Relaxed structures: Fm-3m Ca(111) on R-3m PdCoO2(01-12)

8 cells of Ca(111) on 6 of PdCoO2(01-12), with [1-21] along [20-2-1]; the film is strained by −0.3% and −2.7% in the plane and +0.4% along its normal. The learned potential PET-MAD placed the film on the substrate, for up to three pairs of terminations. DFT then relaxed up to 6 Å on each side of the interface, with the rest of the substrate held and the rest of the film rigid, and the same atoms of each slab alone.

The strained slab of Fm-3m Ca(111) alone (Ca32), relaxed in r2SCAN+rVV10:
32
Lattice="2.817 6.133 0 -14.0851 6.133 0 0 0 23.04" pbc="T T F"
Ca 0.255 2.528 6.783
Ca -3.263 4.063 6.779
Ca -6.784 5.593 6.783
Ca -0.089 6.361 6.783
Ca -10.308 7.121 6.788
Ca -3.612 7.89 6.783
Ca -7.136 9.422 6.788
Ca -10.656 10.958 6.781
Ca -0.726 0.551 9.926
Ca -4.245 2.086 9.923
Ca -7.768 3.618 9.923
Ca -1.081 4.387 9.923
Ca -11.29 5.149 9.927
Ca -4.601 5.92 9.923
Ca -8.123 7.45 9.927
Ca -11.644 8.983 9.924
Ca -2.052 2.393 13.127
Ca -5.573 3.927 13.127
Ca 1.117 4.693 13.127
Ca -9.095 5.46 13.127
Ca -2.404 6.226 13.127
Ca -12.616 6.993 13.127
Ca -5.925 7.76 13.127
Ca -9.447 9.293 13.127
Ca 0.145 2.701 16.261
Ca -3.376 4.235 16.261
Ca -6.897 5.768 16.261
Ca -0.207 6.535 16.261
Ca -10.418 7.301 16.261
Ca -3.728 8.068 16.261
Ca -7.249 9.601 16.261
Ca -10.771 11.134 16.261
